Relaxed structures: P63/mmc RhTe(10-10) on I-42m V3S(110)

4 cells of RhTe(10-10) on 3 of V3S(110), with [1-213] along [1-1-1]; the film is strained by +1.3% and −2.6% in the plane and +0.9% along its normal. The learned potential PET-MAD placed the film on the substrate, for up to three pairs of terminations. DFT then relaxed up to 6 Å on each side of the interface, with the rest of the substrate held and the rest of the film rigid, and the same atoms of each slab alone.

The interface (32 Rh, 24 S, 32 Te and 72 V atoms), relaxed in r2SCAN+rVV10:
160
Lattice="-2.2606 6.6343 0 -11.303 -6.6343 0 0 0 40.32" pbc="T T F"
V -10.336 -0.004 7.18
V -5.815 -0.004 7.18
V -1.294 -0.004 7.18
S -11.242 -4.771 7.313
S -8.978 -1.87 7.308
S -4.457 -1.87 7.308
S -8.982 1.863 7.313
S -4.461 1.863 7.313
S -2.196 4.764 7.308
V -9.004 -4.208 7.481
V -11.262 -2.432 7.486
V -6.741 -2.432 7.486
V -6.744 2.426 7.481
V -2.222 2.426 7.481
V -4.48 4.202 7.486
V -12.384 -0.005 8.276
V -7.863 -0.005 8.276
V -3.341 -0.005 8.276
V -10.248 -4.049 9.53
V -12.509 -2.594 9.537
V -7.988 -2.594 9.537
V -10.183 -1.244 9.521
V -5.662 -1.244 9.521
V -10.184 1.239 9.52
V -5.662 1.239 9.52
V -1.141 1.239 9.52
V -7.987 2.585 9.53
V -3.466 2.585 9.53
V -5.728 4.04 9.537
V -3.401 5.39 9.521
V -12.337 -0.001 10.75
V -7.816 -0.001 10.75
V -3.295 -0.001 10.75
S -11.288 -4.737 11.469
S -9.026 -1.896 11.474
S -4.505 -1.896 11.474
S -9.027 1.897 11.469
S -4.506 1.897 11.469
S -2.244 4.738 11.474
V -9.042 -4.262 11.877
V -11.303 -2.373 11.877
V -6.782 -2.373 11.877
V -6.782 2.373 11.877
V -2.261 2.373 11.877
V -4.521 4.261 11.877
V -10.136 0 12.16
V -5.614 0 12.16
V -1.093 0 12.16
V -12.396 0 13.482
V -7.875 0 13.482
V -3.354 0 13.482
V -11.32 -4.272 13.797
V -9.007 -2.381 13.765
V -4.51 -2.385 13.781
V -9.031 2.358 13.791
V -4.533 2.357 13.802
V -2.256 4.242 13.787
S -9.032 -4.718 14.221
S -11.271 -1.899 14.158
S -6.75 -1.9 14.205
S -4.52 4.723 14.226
S -6.774 1.905 14.256
S -2.281 1.918 14.288
V -10.112 -0.019 14.924
V -1.104 -0.011 14.94
V -5.591 -0.003 14.975
V -10.168 -2.749 16.017
V -12.53 -1.268 16.041
V -10.226 -5.46 16.081
V -5.627 -2.689 16.096
V -7.962 -1.244 16.104
V -3.496 -1.235 16.146
V -3.451 3.916 16.134
V -7.888 -4.043 16.152
V -7.957 1.173 16.162
V -3.473 1.183 16.216
V -5.693 2.588 16.222
V -1.163 2.583 16.249
V -10.122 -0.115 17.38
V -1.108 -0.098 17.372
V -5.625 -0.077 17.556
S -11.394 -2.207 17.827
S -9.023 -4.822 18.015
S -6.816 -2.124 17.952
S -4.621 4.667 18.048
S -6.807 1.866 18.148
S -2.218 1.773 18.235
V -9.056 -2.491 18.411
V -12.44 -0.184 18.387
V -2.352 4.134 18.432
V -11.235 -4.392 18.491
V -9.044 2.247 18.648
V -4.547 -2.503 18.726
V -7.993 -0.102 18.692
V -4.505 2.355 18.674
V -3.45 -0.065 18.879
Rh -10.945 -1.588 19.919
Te -5.7 -0.468 20.355
Te -11.009 -6.265 20.703
Te -8.391 -3.411 20.769
Rh -8.558 -0.634 20.789
Rh -5.896 2.981 20.848
Te -3.403 3.678 20.816
Rh -3.917 1.141 21.192
Rh -6.039 -2.748 21.583
Rh -10.728 -3.922 21.813
Rh -10.762 0.644 21.796
Rh -1.83 -0.651 21.862
Te -8.362 1.431 22.61
Te -3.879 -1.865 22.857
Te -10.827 -1.644 22.937
Te -1.677 1.719 22.892
Te -5 1.466 23.849
Te -7.201 -1.845 23.946
Te -9.583 -5.003 24.016
Te -2.89 4.944 24.033
Rh -7.305 0.713 24.92
Rh -9.492 -2.481 25.077
Rh -0.533 0.738 25.146
Rh -2.79 2.39 25.148
Rh -5.098 3.88 25.076
Rh -11.937 -1.032 25.239
Rh -5.013 -0.947 25.161
Rh -9.565 2.345 25.228
Te -11.836 -3.419 26.311
Te -9.575 -0.102 26.311
Te -2.793 -0.102 26.311
Te -7.315 3.215 26.311
Te -8.444 -3.421 27.464
Te -12.965 -0.104 27.464
Te -6.183 -0.104 27.464
Te -3.923 3.213 27.464
Rh -10.706 -4.253 28.657
Rh -6.184 -2.587 28.656
Rh -8.445 -0.936 28.657
Rh -1.663 -0.936 28.657
Rh -10.705 0.73 28.656
Rh -3.923 0.73 28.656
Rh -6.184 2.382 28.657
Rh -1.663 4.048 28.656
Te -10.706 -1.762 29.766
Te -3.925 -1.762 29.766
Te -8.446 1.555 29.766
Te -1.664 1.555 29.766
Te -9.575 -5.083 31.022
Te -7.315 -1.766 31.022
Te -5.054 1.552 31.022
Te -2.794 4.869 31.022
Rh -7.27 -4.264 32.004
Rh -9.617 -2.584 32.004
Rh -11.792 -0.947 32.004
Rh -5.01 -0.947 32.004
Rh -7.357 0.733 32.004
Rh -0.575 0.733 32.004
Rh -2.749 2.37 32.004
Rh -5.096 4.051 32.004
Te -11.838 -3.424 33.256
Te -9.577 -0.106 33.256
Te -2.795 -0.107 33.256
Te -7.316 3.211 33.256

The strained slab of P63/mmc RhTe(10-10) alone (32 Rh and 32 Te atoms), relaxed in r2SCAN+rVV10:
64
Lattice="-2.2606 6.6343 0 -11.303 -6.6343 0 0 0 25.92" pbc="T T F"
Te -8.422 -3.515 6.636
Te -12.943 -0.198 6.635
Te -6.161 -0.198 6.636
Te -3.9 3.119 6.636
Rh -10.646 -4.345 7.885
Rh -6.197 -2.686 7.887
Rh -8.386 -1.028 7.885
Rh -10.719 0.631 7.888
Rh -3.937 0.631 7.887
Rh -6.125 2.289 7.885
Rh -1.676 3.948 7.887
Rh -3.864 5.606 7.885
Te -10.682 -1.857 8.858
Te -3.9 -1.857 8.858
Te -8.422 1.46 8.858
Te -1.64 1.46 8.858
Te -9.553 -5.171 10.096
Te -7.292 -1.854 10.096
Te -5.031 1.463 10.096
Te -2.771 4.78 10.096
Rh -9.548 -2.675 11.217
Rh -11.817 -1.033 11.213
Rh -5.035 -1.033 11.213
Rh -7.287 0.642 11.217
Rh -0.505 0.642 11.217
Rh -9.557 2.284 11.213
Rh -2.775 2.284 11.213
Rh -5.026 3.959 11.217
Te -11.813 -3.512 12.379
Te -9.553 -0.195 12.379
Te -2.771 -0.195 12.379
Te -7.292 3.122 12.379
Te -8.421 -3.514 13.531
Te -12.942 -0.197 13.531
Te -6.161 -0.197 13.531
Te -3.9 3.12 13.531
Rh -10.683 -4.346 14.724
Rh -6.161 -2.68 14.723
Rh -8.422 -1.029 14.724
Rh -10.682 0.638 14.723
Rh -3.901 0.638 14.723
Rh -6.162 2.289 14.724
Rh -1.64 3.955 14.723
Rh -3.901 5.606 14.724
Te -10.684 -1.855 15.834
Te -3.902 -1.855 15.834
Te -8.423 1.462 15.834
Te -1.642 1.462 15.834
Te -9.553 -5.176 17.089
Te -7.292 -1.859 17.089
Te -5.032 1.459 17.089
Te -2.771 4.776 17.089
Rh -9.595 -2.677 18.071
Rh -11.769 -1.04 18.071
Rh -4.987 -1.04 18.071
Rh -7.334 0.64 18.071
Rh -0.553 0.641 18.071
Rh -9.509 2.278 18.071
Rh -2.727 2.278 18.071
Rh -5.074 3.958 18.071
Te -11.815 -3.517 19.324
Te -9.555 -0.199 19.324
Te -2.773 -0.199 19.324
Te -7.294 3.118 19.324
